Relaxed structures from a DFT study of these cases:
- a regular Si-Si bond with added F near the interface of SiO2 on Si(001) (model 3)
- a regular Si-Si bond near the interface of SiO2 on Si(001) (model 3)

They can include metastable forms and reference structures, such as a clean host or a free molecule. Learned potentials proposed many of the starting structures, and made any amorphous part.

A periodic cell (FH6O69Si133, charge -1), relaxed in r2SCAN:
209
Lattice="10.8886 0 0 0 10.8886 0 0.5359 0.1607 30.0152" pbc="T T T"
O 2.82 8.198 0.146
O 8.325 2.71 0.245
Si 4.41 4.109 0.639
Si 1.666 7.106 0.611
Si 3.942 9.317 0.63
Si 1.298 1.298 0.719
Si 7.257 1.565 0.779
Si 9.434 3.782 0.844
Si 7.462 7.385 0.781
Si 9.153 9.102 0.759
Si 2.829 5.416 1.852
Si 2.846 0.046 1.968
Si 8.331 5.527 1.983
Si 0.105 8.212 1.98
Si 5.586 8.219 1.954
Si 5.687 2.777 2.063
Si 8.31 10.852 2.104
Si 0.052 2.628 2.178
Si 4.236 1.396 3.338
Si 1.497 4.096 3.329
Si 4.229 6.772 3.271
Si 1.472 9.581 3.348
Si 6.99 4.173 3.412
Si 9.725 6.801 3.392
Si 6.851 9.577 3.422
Si 9.638 1.282 3.524
Si 2.864 8.168 4.645
Si 2.864 2.75 4.703
Si 5.564 5.48 4.735
Si 8.292 8.183 4.707
Si 5.544 0.055 4.778
Si 8.303 2.752 4.772
Si 0.175 5.447 4.751
Si 0.162 10.866 4.812
Si 1.51 1.389 6.106
Si 6.926 1.409 6.126
Si 4.214 4.109 6.09
Si 9.689 4.093 6.115
Si 1.531 6.834 6.079
Si 6.937 6.837 6.094
Si 4.186 9.531 6.077
Si 9.653 9.523 6.113
Si 8.304 5.461 7.443
Si 0.144 8.173 7.443
Si 0.148 2.732 7.48
Si 5.57 2.765 7.47
Si 2.87 5.478 7.462
Si 5.572 8.2 7.451
Si 2.846 10.899 7.454
Si 8.31 10.921 7.458
Si 4.204 1.391 8.794
Si 1.509 4.104 8.815
Si 6.949 4.112 8.83
Si 4.229 6.837 8.841
Si 9.675 6.82 8.793
Si 1.488 9.539 8.82
Si 6.939 9.568 8.805
Si 9.659 1.388 8.852
Si 5.584 0.066 10.125
Si 11.031 5.47 10.135
Si 8.291 8.167 10.141
Si 2.85 2.727 10.174
Si 8.299 2.77 10.214
Si 5.594 5.465 10.194
Si 2.866 8.207 10.193
Si 11.031 10.902 10.18
Si 6.876 1.417 11.546
Si 4.228 4.091 11.547
Si 9.673 4.176 11.541
Si 1.504 6.791 11.516
Si 9.639 9.521 11.499
Si 4.269 9.605 11.503
Si 1.504 1.358 11.556
Si 6.96 6.821 11.558
Si 11.022 2.731 12.837
Si 10.969 8.096 12.826
Si 5.585 8.219 12.826
Si 8.195 10.852 12.798
Si 2.888 5.459 12.902
Si 8.306 5.481 12.944
Si 2.885 10.928 12.905
Si 5.553 2.776 12.996
Si 9.47 1.437 14.022
Si 1.543 9.383 14.057
Si 1.538 4.049 14.232
Si 4.257 6.903 14.227
Si 9.671 6.813 14.346
Si 6.889 9.531 14.267
Si 4.182 1.423 14.401
Si 6.933 4.173 14.371
Si 0.558 0.465 14.57
Si 8.311 2.697 15.578
Si 11.078 5.385 15.599
Si 2.799 8.161 15.559
Si 5.716 5.758 15.672
Si 8.264 8.203 15.659
Si 5.571 10.891 15.678
Si 3.01 2.988 15.79
O 1.121 0.993 16.002
Si 10.076 3.64 16.791
F 10.74 9.933 16.805
Si 7.241 1.123 16.949
Si 4.146 4.663 16.909
Si 1.713 6.587 16.926
Si 4.011 9.61 16.909
Si 0.799 2.012 17.216
Si 9.247 9.578 17.212
O 2.303 2.649 17.303
Si 6.926 7.081 17.26
O 2.939 5.641 17.497
O 8.366 10.917 17.493
H 3.128 10.543 17.668
O 6.656 1.943 18.243
O 4.942 4.01 18.181
H 9.689 3.986 18.17
O 0.905 7.282 18.179
Si 5.388 8.483 18.39
O 11.212 1.188 18.531
O 9.522 8.766 18.606
Si 6.225 3.358 18.899
O 7.493 4.375 18.942
O 9.569 6.199 19.09
Si 10.489 7.538 19.092
Si 7.952 5.926 19.154
O 5.996 9.758 19.267
O 4.766 7.461 19.537
Si 10.909 1.139 20.108
O 5.772 3.078 20.413
O 9.315 1.059 20.47
O 11.019 7.981 20.563
O 0.628 2.486 20.739
O 7.639 6.283 20.728
Si 5.647 10.328 20.746
O 0.68 10.652 20.692
O 4.662 0.717 20.798
O 3.207 2.851 21.093
Si 4.534 7.603 21.137
Si 4.687 2.265 21.275
O 1.555 4.88 21.419
Si 10.932 9.351 21.427
O 7.034 10.798 21.411
O 3.003 7.188 21.462
Si 8.594 0.181 21.637
Si 1.731 3.259 21.615
O 4.892 9.133 21.554
O 9.365 9.65 21.728
O 5.465 6.622 22.017
Si 6.966 6.061 22.184
Si 2.302 6.004 22.313
O 6.962 4.5 22.643
O 5.208 2.446 22.803
O 0.821 9.134 22.824
O 8.743 0.962 23.04
O 1.453 2.792 23.136
O 3.451 5.189 23.113
O 1.331 6.637 23.435
O 7.676 6.915 23.37
Si 6.192 3.448 23.616
H 1.912 3.225 23.863
Si 0.659 8.005 23.968
O 10.001 7.697 24.219
Si 8.107 1.186 24.501
O 7.211 2.534 24.474
Si 3.913 5.094 24.648
O 5.322 4.318 24.671
Si 8.569 7.176 24.693
O 7.215 10.77 24.917
O 2.736 4.208 25.334
O 4.061 6.559 25.303
O 1.318 8.52 25.334
O 9.344 1.416 25.519
O 8.722 5.776 25.512
O 7.959 8.328 25.668
O 5.448 8.815 25.722
H 2.793 10.527 25.793
Si 6.9 9.53 25.924
O 0.769 2.679 26.185
Si 4.553 7.638 26.412
Si 2.13 9.386 26.433
Si 2.048 3.553 26.64
Si 10.165 2.215 26.652
O 9.356 3.585 26.99
Si 8.982 5.168 26.991
O 3.257 8.371 27.052
O 3.145 2.597 27.335
O 5.321 4.129 27.42
O 6.95 10.162 27.422
O 5.413 6.808 27.515
O 1.658 4.762 27.628
O 1.111 9.948 27.56
O 5.396 1.425 27.735
O 10.21 6.01 27.664
O 7.624 5.356 27.839
O 10.354 1.167 27.878
Si 4.595 2.799 28.019
Si 6.038 5.428 28.102
Si 6.173 0.211 28.495
Si 0.588 5.525 28.566
Si 11.039 10.755 28.584
O 9.934 9.731 29.191
O 1.377 6.734 29.292
O 5.113 10.171 29.294
H 7.712 7.309 29.361
O 7.229 0.915 29.486
O 4.438 3.098 29.602
O 10.895 4.457 29.615
H 2.347 2.402 29.736
O 5.768 5.351 29.703
O 0.978 0.343 29.881

A periodic cell (FH6O69Si133, net moment 1 μB), relaxed in r2SCAN:
209
Lattice="10.8886 0 0 0 10.8886 0 0.5359 0.1607 30.0152" pbc="T T T"
O 2.819 8.193 0.134
O 8.328 2.71 0.239
Si 4.407 4.115 0.646
Si 1.662 7.107 0.594
Si 3.936 9.317 0.613
Si 1.284 1.29 0.711
Si 9.149 9.095 0.745
Si 7.256 1.569 0.766
Si 9.439 3.774 0.84
Si 7.462 7.375 0.763
Si 2.824 5.42 1.844
Si 5.587 8.214 1.929
Si 2.84 0.04 1.954
Si 8.336 5.523 1.968
Si 0.107 8.213 1.963
Si 5.694 2.78 2.056
Si 8.313 10.851 2.085
Si 0.055 2.621 2.179
Si 4.244 1.389 3.314
Si 1.504 4.093 3.315
Si 4.237 6.769 3.253
Si 1.477 9.572 3.337
Si 7.004 4.168 3.4
Si 9.737 6.793 3.367
Si 6.856 9.571 3.393
Si 9.645 1.265 3.516
Si 2.876 8.162 4.627
Si 5.553 0.049 4.75
Si 2.881 2.747 4.677
Si 0.186 5.441 4.729
Si 5.581 5.48 4.714
Si 8.306 8.179 4.668
Si 8.316 2.743 4.757
Si 0.171 10.852 4.807
Si 1.533 1.385 6.074
Si 6.937 1.396 6.101
Si 4.235 4.101 6.063
Si 9.71 4.083 6.09
Si 1.547 6.822 6.056
Si 6.966 6.839 6.059
Si 4.203 9.527 6.051
Si 9.659 9.497 6.095
Si 0.178 2.727 7.449
Si 5.589 2.758 7.443
Si 2.895 5.467 7.433
Si 8.333 5.463 7.409
Si 0.158 8.15 7.426
Si 5.604 8.201 7.413
Si 2.87 10.9 7.424
Si 8.322 10.905 7.431
Si 4.228 1.384 8.777
Si 9.686 1.371 8.801
Si 1.544 4.088 8.794
Si 6.976 4.119 8.78
Si 4.271 6.831 8.788
Si 9.707 6.785 8.792
Si 1.503 9.537 8.774
Si 6.956 9.558 8.793
Si 5.605 0.07 10.13
Si 8.336 2.769 10.143
Si 2.902 8.208 10.119
Si 8.321 8.152 10.112
Si 2.905 2.742 10.169
Si 0.187 5.425 10.154
Si 5.626 5.461 10.155
Si 11.046 10.887 10.151
Si 1.534 1.365 11.5
Si 6.92 1.473 11.499
Si 4.286 4.104 11.541
Si 9.719 4.078 11.54
Si 1.599 6.782 11.458
Si 6.995 6.8 11.524
Si 9.658 9.507 11.469
Si 4.251 9.602 11.473
Si 11.06 8.095 12.741
Si 8.235 10.902 12.733
Si 5.594 8.207 12.783
Si 2.928 0.068 12.88
Si 11.074 2.689 12.885
Si 8.35 5.426 12.915
Si 2.963 5.472 12.898
Si 5.621 2.816 12.999
Si 1.55 9.44 14.026
Si 9.592 1.281 14.104
Si 6.882 9.592 14.132
Si 1.595 4.071 14.214
Si 9.782 6.766 14.206
Si 4.343 6.901 14.25
Si 4.226 1.45 14.358
Si 7.028 4.167 14.43
Si 8.762 8.642 15.091
Si 11.059 10.769 15.287
Si 2.812 8.169 15.512
Si 8.386 2.585 15.622
Si 11.11 5.373 15.584
Si 5.547 10.879 15.629
Si 3.103 3.044 15.75
Si 5.894 5.876 15.753
O 1.104 1.06 15.937
F 10.774 9.979 16.673
Si 10.114 3.639 16.807
Si 4.257 4.724 16.911
Si 1.743 6.587 16.9
Si 3.981 9.626 16.879
Si 7.176 1.033 16.974
Si 0.875 2.046 17.214
O 2.39 2.659 17.237
Si 8.454 9.042 17.322
O 3.01 5.679 17.441
H 3.073 10.605 17.541
O 8.035 10.623 17.536
Si 6.883 7.229 17.574
O 6.652 1.942 18.229
O 4.973 4.026 18.2
H 9.692 4.025 18.161
O 0.928 7.212 18.171
O 0.4 1.215 18.525
Si 5.185 8.505 18.519
O 9.562 8.695 18.467
Si 6.233 3.34 18.936
O 7.494 4.367 19.01
O 9.562 6.168 19.119
Si 10.495 7.502 19.056
Si 7.947 5.915 19.282
O 5.807 9.786 19.356
O 4.441 7.572 19.643
Si 10.917 1.155 20.099
O 9.315 1.075 20.435
O 5.76 3.009 20.428
O 11.01 8.013 20.503
O 0.611 2.513 20.734
O 0.675 10.671 20.701
O 4.568 0.706 20.94
O 7.7 6.266 20.855
Si 5.579 10.342 20.861
O 3.186 2.911 21.072
Si 4.636 2.277 21.32
Si 4.43 7.637 21.264
Si 10.91 9.357 21.404
O 7.012 10.844 21.388
O 1.514 4.907 21.466
Si 8.58 0.204 21.608
Si 1.708 3.283 21.624
O 2.918 7.263 21.68
O 4.914 9.125 21.716
O 9.336 9.662 21.671
O 5.41 6.567 21.966
Si 6.912 6.052 22.251
Si 2.227 6.005 22.422
O 6.931 4.488 22.682
O 5.135 2.488 22.847
O 0.769 9.096 22.809
O 8.735 0.966 23.023
O 1.454 2.771 23.134
O 3.4 5.178 23.171
O 1.217 6.59 23.535
O 7.531 6.928 23.465
Si 6.159 3.445 23.658
H 1.924 3.181 23.867
Si 0.568 8.003 23.984
O 9.893 7.743 24.187
Si 8.092 1.166 24.488
O 7.174 2.5 24.482
O 5.316 4.334 24.717
Si 3.891 5.082 24.696
Si 8.503 7.183 24.733
O 7.214 10.736 24.892
O 4.021 6.554 25.337
O 1.214 8.538 25.349
O 2.734 4.162 25.363
O 9.319 1.407 25.515
O 8.721 5.776 25.521
O 7.92 8.31 25.748
O 5.412 8.824 25.73
H 2.739 10.524 25.738
Si 6.869 9.531 25.931
O 0.735 2.668 26.197
Si 4.512 7.654 26.423
Si 2.079 9.401 26.411
Si 10.126 2.21 26.655
Si 2.011 3.538 26.66
O 9.319 3.58 26.999
Si 8.946 5.162 27.003
O 3.206 8.391 27.036
O 3.089 2.586 27.393
O 5.24 4.159 27.438
O 6.922 10.195 27.413
O 5.367 6.837 27.544
O 1.62 4.777 27.607
O 1.097 9.986 27.559
O 5.373 1.454 27.74
O 10.157 6.003 27.709
O 7.57 5.351 27.823
O 10.306 1.173 27.892
Si 4.551 2.811 28.039
Si 5.991 5.447 28.106
Si 6.149 0.236 28.487
Si 0.565 5.527 28.567
Si 11.009 10.765 28.582
O 9.919 9.719 29.18
O 1.36 6.737 29.287
H 7.722 7.293 29.343
O 5.094 10.189 29.287
O 7.211 0.925 29.484
O 4.425 3.095 29.63
O 10.921 4.444 29.631
H 2.337 2.392 29.732
O 5.754 5.362 29.714
O 0.935 0.347 29.894

A periodic cell (FH6O69Si133, charge +1), relaxed in r2SCAN:
209
Lattice="10.8886 0 0 0 10.8886 0 0.5359 0.1607 30.0152" pbc="T T T"
O 2.812 8.213 0.132
O 8.322 2.727 0.229
Si 4.399 4.114 0.635
Si 1.653 7.124 0.578
Si 3.934 9.333 0.602
Si 1.291 1.309 0.7
Si 9.145 9.111 0.735
Si 7.258 1.581 0.757
Si 9.433 3.801 0.812
Si 7.454 7.399 0.75
Si 2.815 5.432 1.824
Si 2.845 0.062 1.943
Si 8.327 5.544 1.949
Si 5.58 8.234 1.92
Si 5.69 2.789 2.048
Si 0.1 8.229 1.954
Si 8.313 10.867 2.077
Si 0.053 2.653 2.151
Si 4.224 6.787 3.232
Si 4.237 1.408 3.309
Si 1.491 4.118 3.302
Si 1.47 9.598 3.318
Si 6.993 4.191 3.38
Si 9.722 6.814 3.356
Si 6.847 9.593 3.384
Si 9.642 1.299 3.49
Si 2.865 8.184 4.606
Si 5.544 0.069 4.743
Si 2.866 2.769 4.662
Si 8.306 2.77 4.734
Si 0.17 5.463 4.718
Si 5.566 5.501 4.692
Si 8.29 8.199 4.662
Si 0.164 10.886 4.78
Si 4.217 4.127 6.041
Si 1.53 6.851 6.035
Si 6.939 6.856 6.048
Si 4.188 9.545 6.037
Si 1.518 1.41 6.062
Si 6.929 1.425 6.08
Si 9.689 4.108 6.077
Si 9.65 9.539 6.065
Si 8.312 0.048 7.409
Si 0.154 2.75 7.434
Si 5.574 2.786 7.417
Si 2.876 5.493 7.409
Si 8.306 5.484 7.397
Si 0.145 8.195 7.394
Si 5.578 8.217 7.407
Si 2.853 10.918 7.408
Si 4.219 1.405 8.743
Si 9.671 6.851 8.743
Si 9.668 1.397 8.797
Si 1.512 4.128 8.766
Si 6.945 4.138 8.774
Si 4.236 6.849 8.785
Si 1.489 9.559 8.77
Si 6.951 9.58 8.76
Si 5.596 0.075 10.087
Si 2.884 2.768 10.113
Si 8.302 2.784 10.14
Si 11.035 5.509 10.087
Si 2.865 8.216 10.135
Si 8.302 8.192 10.108
Si 11.018 10.897 10.145
Si 5.603 5.495 10.151
Si 1.527 1.391 11.448
Si 4.273 9.596 11.442
Si 6.902 1.437 11.49
Si 4.241 4.122 11.498
Si 9.655 4.21 11.453
Si 1.513 6.816 11.483
Si 6.963 6.854 11.523
Si 9.646 9.52 11.495
Si 11.083 2.863 12.693
Si 2.966 0.087 12.8
Si 5.597 8.245 12.839
Si 8.224 10.906 12.792
Si 5.586 2.809 12.913
Si 2.911 5.494 12.856
Si 8.309 5.507 12.926
Si 11.011 8.114 12.853
Si 9.6 1.584 13.91
Si 1.67 9.481 14.03
Si 1.537 4.104 14.161
Si 4.266 6.892 14.208
Si 4.251 1.427 14.278
Si 6.917 4.187 14.318
Si 6.902 9.555 14.289
Si 9.649 6.801 14.385
F 9.77 9.673 14.653
Si 10.898 10.823 14.879
Si 8.277 2.676 15.512
Si 2.812 2.734 15.61
Si 11.028 5.298 15.608
Si 2.803 8.14 15.563
Si 5.584 5.619 15.686
Si 5.51 10.886 15.661
Si 8.218 8.196 15.785
O 1.774 1.649 16.415
O 10.603 10.895 16.596
Si 9.991 3.534 16.821
Si 7.137 1.156 16.923
Si 3.963 4.429 16.912
Si 1.66 6.526 16.894
Si 3.96 9.62 16.927
Si 0.351 1.571 17.2
Si 9.254 9.795 17.218
Si 6.776 7.054 17.279
O 2.817 5.492 17.44
H 3.019 10.542 17.622
O 8.211 10.969 17.588
O 6.602 2.036 18.175
H 9.656 3.898 18.213
O 4.813 3.953 18.215
O 0.948 7.252 18.171
Si 5.295 8.494 18.432
O 9.91 9.064 18.496
O 0.43 1.167 18.73
Si 6.167 3.404 18.912
O 7.416 4.45 18.899
O 9.464 6.431 18.934
Si 10.544 7.643 19.052
Si 7.884 6.005 19.15
O 5.966 9.732 19.297
O 4.623 7.485 19.544
Si 10.927 1.112 20.298
O 5.772 3.087 20.423
O 9.319 0.997 20.524
O 11.024 7.989 20.552
O 7.678 6.292 20.743
O 4.686 0.721 20.81
Si 5.633 10.307 20.79
O 0.596 2.476 20.909
O 0.711 10.637 20.864
O 3.204 2.833 21.079
Si 4.471 7.598 21.165
Si 4.69 2.267 21.3
O 7.035 10.734 21.442
O 1.558 4.849 21.505
O 2.957 7.18 21.536
Si 10.941 9.301 21.516
O 4.851 9.123 21.58
Si 8.59 0.117 21.695
Si 1.765 3.237 21.717
O 9.362 9.584 21.767
O 5.455 6.597 21.948
Si 6.955 6.061 22.189
Si 2.308 5.972 22.399
O 6.964 4.499 22.63
O 5.212 2.458 22.819
O 0.822 9.03 22.894
O 8.762 0.913 23.076
O 3.502 5.173 23.142
O 1.592 2.738 23.234
O 7.615 6.928 23.384
Si 6.215 3.452 23.629
O 1.352 6.563 23.551
H 2.049 3.186 23.955
Si 0.635 7.919 24.055
O 9.97 7.603 24.216
Si 8.117 1.173 24.529
O 7.244 2.533 24.461
O 5.369 4.322 24.697
Si 3.951 5.084 24.685
Si 8.523 7.152 24.71
O 7.202 10.773 24.93
O 4.076 6.554 25.328
O 2.775 4.184 25.352
O 1.235 8.453 25.437
O 9.351 1.4 25.544
O 8.637 5.749 25.524
O 7.959 8.331 25.675
O 5.444 8.819 25.729
H 2.747 10.47 25.726
Si 6.895 9.53 25.933
O 0.764 2.698 26.195
Si 4.558 7.645 26.429
Si 2.112 9.364 26.451
Si 10.167 2.22 26.667
Si 2.05 3.557 26.653
O 9.338 3.577 27.001
Si 8.954 5.155 26.999
O 3.259 8.372 27.066
O 3.129 2.594 27.366
O 5.292 4.152 27.434
O 6.953 10.164 27.43
O 5.427 6.828 27.535
O 1.667 4.79 27.614
O 10.195 6.012 27.634
O 1.147 9.977 27.595
O 5.405 1.446 27.722
O 10.368 1.186 27.903
O 7.618 5.34 27.883
Si 4.587 2.806 28.023
Si 6.03 5.438 28.117
Si 6.169 0.226 28.48
Si 0.579 5.546 28.535
Si 11.04 10.765 28.595
O 9.927 9.73 29.171
O 1.353 6.763 29.268
H 7.706 7.325 29.331
O 5.098 10.196 29.276
O 7.222 0.922 29.482
O 4.439 3.089 29.614
O 10.898 4.477 29.595
H 2.328 2.388 29.691
O 5.754 5.366 29.719
O 0.939 0.336 29.927

A periodic cell (FH6O69Si133, charge +1), relaxed in r2SCAN:
209
Lattice="10.8886 0 0 0 10.8886 0 0.5359 0.1607 30.0152" pbc="T T T"
O 8.32 2.7 0.246
O 2.812 8.187 0.152
Si 4.399 4.101 0.627
Si 1.657 7.096 0.601
Si 3.934 9.308 0.621
Si 1.284 1.282 0.712
Si 9.14 9.09 0.746
Si 7.25 1.555 0.767
Si 9.432 3.77 0.834
Si 7.451 7.372 0.768
Si 2.819 5.406 1.844
Si 5.577 8.205 1.943
Si 2.834 0.033 1.963
Si 8.323 5.516 1.97
Si 0.093 8.203 1.969
Si 5.678 2.768 2.052
Si 8.301 10.84 2.095
Si 0.044 2.614 2.176
Si 4.228 1.385 3.325
Si 1.488 4.086 3.32
Si 4.219 6.76 3.26
Si 1.459 9.568 3.341
Si 6.982 4.161 3.398
Si 9.714 6.789 3.378
Si 6.84 9.564 3.409
Si 9.63 1.264 3.519
Si 2.853 8.155 4.633
Si 2.857 2.739 4.691
Si 0.163 5.434 4.738
Si 5.558 5.469 4.721
Si 8.28 8.168 4.691
Si 5.532 0.042 4.764
Si 8.293 2.738 4.759
Si 0.149 10.847 4.813
Si 1.504 1.379 6.091
Si 6.914 1.395 6.11
Si 4.208 4.098 6.076
Si 9.679 4.078 6.1
Si 1.52 6.82 6.065
Si 6.928 6.823 6.082
Si 4.174 9.52 6.061
Si 9.635 9.498 6.108
Si 8.295 5.444 7.431
Si 2.862 5.465 7.446
Si 11.018 8.147 7.438
Si 5.559 8.188 7.435
Si 2.839 10.888 7.44
Si 8.293 10.905 7.446
Si 0.141 2.721 7.465
Si 5.561 2.753 7.456
Si 4.197 1.379 8.784
Si 9.65 1.371 8.831
Si 1.504 4.091 8.805
Si 6.938 4.1 8.817
Si 4.218 6.825 8.825
Si 9.664 6.788 8.796
Si 1.471 9.529 8.801
Si 6.921 9.553 8.796
Si 8.281 8.153 10.122
Si 5.564 10.939 10.135
Si 2.871 2.743 10.168
Si 8.287 2.742 10.199
Si 11.022 5.43 10.16
Si 5.589 5.461 10.182
Si 2.837 8.191 10.177
Si 11.013 10.885 10.175
Si 1.509 1.371 11.508
Si 6.87 1.406 11.548
Si 1.496 6.775 11.522
Si 6.955 6.818 11.544
Si 9.619 9.503 11.488
Si 4.221 9.592 11.496
Si 4.237 4.098 11.55
Si 9.665 4.107 11.557
Si 10.952 8.101 12.828
Si 5.566 8.215 12.828
Si 8.195 10.833 12.807
Si 2.913 0.082 12.892
Si 11.056 2.728 12.867
Si 2.892 5.455 12.91
Si 8.311 5.47 12.949
Si 5.564 2.786 12.996
Si 1.543 9.426 14.024
Si 9.521 1.365 14.057
Si 4.263 6.892 14.231
Si 1.547 4.067 14.261
Si 6.856 9.536 14.266
Si 4.199 1.446 14.402
Si 6.953 4.167 14.376
Si 9.67 6.808 14.357
Si 11.111 10.942 15.092
Si 2.803 8.19 15.547
Si 8.356 2.687 15.594
Si 11.075 5.392 15.627
Si 5.721 5.743 15.693
Si 8.187 8.156 15.65
Si 5.546 10.9 15.685
Si 3.033 3.002 15.804
O 1.117 1.032 15.995
F 10.581 10.039 16.568
Si 10.094 3.651 16.841
Si 7.192 1.16 16.945
Si 4.151 4.675 16.941
Si 1.718 6.612 16.92
Si 3.99 9.631 16.925
Si 9.068 9.55 17.215
Si 0.827 2.033 17.266
O 2.34 2.629 17.312
Si 6.881 7.079 17.3
O 2.945 5.673 17.48
O 8.296 10.927 17.499
H 3.082 10.566 17.649
O 6.622 1.993 18.218
H 9.681 3.993 18.211
O 4.932 4.058 18.229
O 0.929 7.324 18.166
Si 5.349 8.504 18.42
O 11.213 1.133 18.514
O 9.633 8.854 18.546
Si 6.222 3.393 18.931
O 7.5 4.4 18.93
O 9.557 6.272 19.042
Si 10.521 7.577 19.092
Si 7.954 5.947 19.185
O 5.979 9.778 19.262
O 4.735 7.475 19.544
Si 10.93 1.142 20.117
O 5.801 3.081 20.435
O 9.339 1.076 20.474
O 11.027 8.015 20.555
O 0.672 2.515 20.655
O 0.709 10.668 20.712
O 4.67 0.731 20.804
O 7.669 6.283 20.752
Si 5.653 10.343 20.762
O 3.231 2.879 21.075
Si 4.527 7.61 21.159
Si 4.698 2.276 21.296
O 1.566 4.898 21.4
O 7.056 10.809 21.381
O 2.999 7.207 21.484
Si 10.953 9.371 21.455
Si 8.608 0.201 21.648
Si 1.747 3.279 21.588
O 4.911 9.138 21.559
O 9.382 9.67 21.725
O 5.471 6.611 21.994
Si 6.969 6.059 22.211
Si 2.301 6.009 22.327
O 6.966 4.497 22.653
O 5.211 2.451 22.82
O 0.835 9.13 22.841
O 8.736 0.981 23.045
O 1.438 2.776 23.087
O 3.452 5.189 23.114
O 1.319 6.63 23.44
O 7.66 6.925 23.387
Si 6.196 3.452 23.64
H 1.878 3.185 23.84
Si 0.653 7.996 23.987
O 9.988 7.701 24.204
Si 8.1 1.182 24.515
O 7.21 2.535 24.494
O 5.323 4.331 24.679
Si 3.903 5.09 24.656
Si 8.566 7.178 24.708
O 7.207 10.761 24.906
O 2.729 4.187 25.321
O 4.037 6.556 25.311
O 1.302 8.501 25.357
O 9.335 1.397 25.532
O 8.723 5.775 25.515
O 7.962 8.329 25.683
O 5.445 8.802 25.711
H 2.771 10.524 25.783
Si 6.891 9.525 25.92
O 0.758 2.668 26.171
Si 4.545 7.636 26.412
Si 2.124 9.383 26.44
Si 2.035 3.543 26.63
Si 10.158 2.208 26.656
O 9.35 3.578 26.995
Si 8.971 5.159 26.995
O 3.258 8.379 27.059
O 3.124 2.588 27.34
O 5.296 4.126 27.422
O 6.935 10.16 27.417
O 5.403 6.805 27.517
O 1.643 4.758 27.61
O 1.111 9.944 27.574
O 5.384 1.423 27.738
O 10.19 6.003 27.683
O 7.608 5.343 27.837
O 10.356 1.17 27.891
Si 4.575 2.793 28.016
Si 6.023 5.423 28.097
Si 6.16 0.207 28.487
Si 0.58 5.515 28.559
Si 11.028 10.748 28.585
O 9.918 9.722 29.185
O 1.371 6.722 29.289
O 5.104 10.168 29.296
H 7.699 7.293 29.35
O 7.219 0.903 29.486
O 4.419 3.088 29.605
O 10.908 4.444 29.623
H 2.334 2.381 29.727
O 5.757 5.346 29.703
O 0.951 0.32 29.904
